Relaxed crystal structures

HoTaO4 (P2/c), relaxed in HSE06:
{"group": "P2/c", "cell": {"a": 5.094, "b": 5.447, "c": 5.276, "beta": 96.48}, "sites": [["Ho", "2e", 0, 0.2319, 0.25], ["Ta", "2f", 0.5, 0.6937, 0.25], ["O", "4g", 0.2495, 0.0856, 0.5994], ["O", "4g", 0.2691, 0.4352, 0.9965]]}

NdTaO4 (P2/c), relaxed in HSE06:
{"group": "P2/c", "cell": {"a": 5.246, "b": 5.613, "c": 5.425, "beta": 96.81}, "sites": [["Nd", "2e", 0, 0.2347, 0.25], ["Ta", "2f", 0.5, 0.6858, 0.25], ["O", "4g", 0.2567, 0.0958, 0.6118], ["O", "4g", 0.2764, 0.4379, 0.9927]]}

Sr2LaTa3O11 (Immm), relaxed in HSE06:
{"group": "Immm", "cell": {"a": 3.942, "b": 5.702, "c": 21.692}, "sites": [["Sr", "4i", 0, 0, 0.2947], ["La", "2b", 0, 0.5, 0.5], ["Ta", "2d", 0.5, 0, 0.5], ["Ta", "4i", 0, 0, 0.1346], ["O", "2c", 0.5, 0.5, 0], ["O", "4j", 0.5, 0, 0.1195], ["O", "8l", 0, 0.2362, 0.059], ["O", "8l", 0, 0.237, 0.1937]]}

KNaNdTaO5 (P4/nmm), relaxed in HSE06:
{"group": "P4/nmm", "origin": 2, "cell": {"a": 5.742, "c": 8.293}, "sites": [["K", "2a", 0.75, 0.25, 0], ["Na", "2c", 0.25, 0.25, 0.2396], ["Nd", "2b", 0.75, 0.25, 0.5], ["Ta", "2c", 0.25, 0.25, 0.7415], ["O", "2c", 0.25, 0.25, 0.9632], ["O", "8j", 0.0209, 0.0209, 0.671]]}

Ba3SrTa2O9 (P63/mmc), relaxed in HSE06:
{"group": "P6_3/mmc", "cell": {"a": 6.019, "c": 15.9}, "sites": [["Ba", "2b", 0, 0, 0.25], ["Ba", "4f", "1/3", "2/3", 0.1258], ["Sr", "2a", 0, 0, 0], ["Ta", "4f", "1/3", "2/3", 0.6565], ["O", "6h", 0.5183, 0.0366, 0.25], ["O", "12k", 0.1732, 0.3464, 0.6026]]}

Ba3SrTa2O9 (P-3m1), relaxed in HSE06:
{"group": "P-3m1", "cell": {"a": 5.944, "c": 7.628}, "sites": [["Ba", "1a", 0, 0, 0], ["Ba", "2d", "1/3", "2/3", 0.6987], ["Sr", "1b", 0, 0, 0.5], ["Ta", "2d", "1/3", "2/3", 0.1656], ["O", "3e", 0.5, 0, 0], ["O", "6i", 0.1774, 0.8226, 0.2973]]}

LiTa3O8 (C2/c), relaxed in HSE06:
{"group": "C2/c", "cell": {"a": 9.44, "b": 11.571, "c": 5.049, "beta": 91.04}, "sites": [["Li", "4e", 0, 0.1532, 0.25], ["Ta", "4e", 0, 0.6702, 0.25], ["Ta", "8f", 0.2418, 0.0864, 0.7456], ["O", "8f", 0.1171, 0.1966, 0.6078], ["O", "8f", 0.116, 0.323, 0.0748], ["O", "8f", 0.1327, 0.4358, 0.5825], ["O", "8f", 0.1474, 0.0482, 0.0618]]}

RbLaTa2O7 (P4/mmm), relaxed in HSE06:
{"group": "P4/mmm", "cell": {"a": 3.878, "c": 11.272}, "sites": [["Rb", "1a", 0, 0, 0], ["La", "1b", 0, 0, 0.5], ["Ta", "2h", 0.5, 0.5, 0.2987], ["O", "1d", 0.5, 0.5, 0.5], ["O", "2h", 0.5, 0.5, 0.141], ["O", "4i", 0, 0.5, 0.3366]]}

TaSbO4 (Pna21), no spin, relaxed in HSE06:
{"group": "Pna2_1", "cell": {"a": 5.553, "b": 4.969, "c": 11.884}, "sites": [["Ta", "4a", 0.8741, -0.005, 0.25], ["Sb", "4a", 0.017, 0.444, 0.0008], ["O", "4a", 0.8384, 0.1646, 0.0909], ["O", "4a", 0.1734, 0.165, 0.9021], ["O", "4a", 0.9144, 0.2748, 0.6951], ["O", "4a", 0.1132, 0.2398, 0.2945]]}
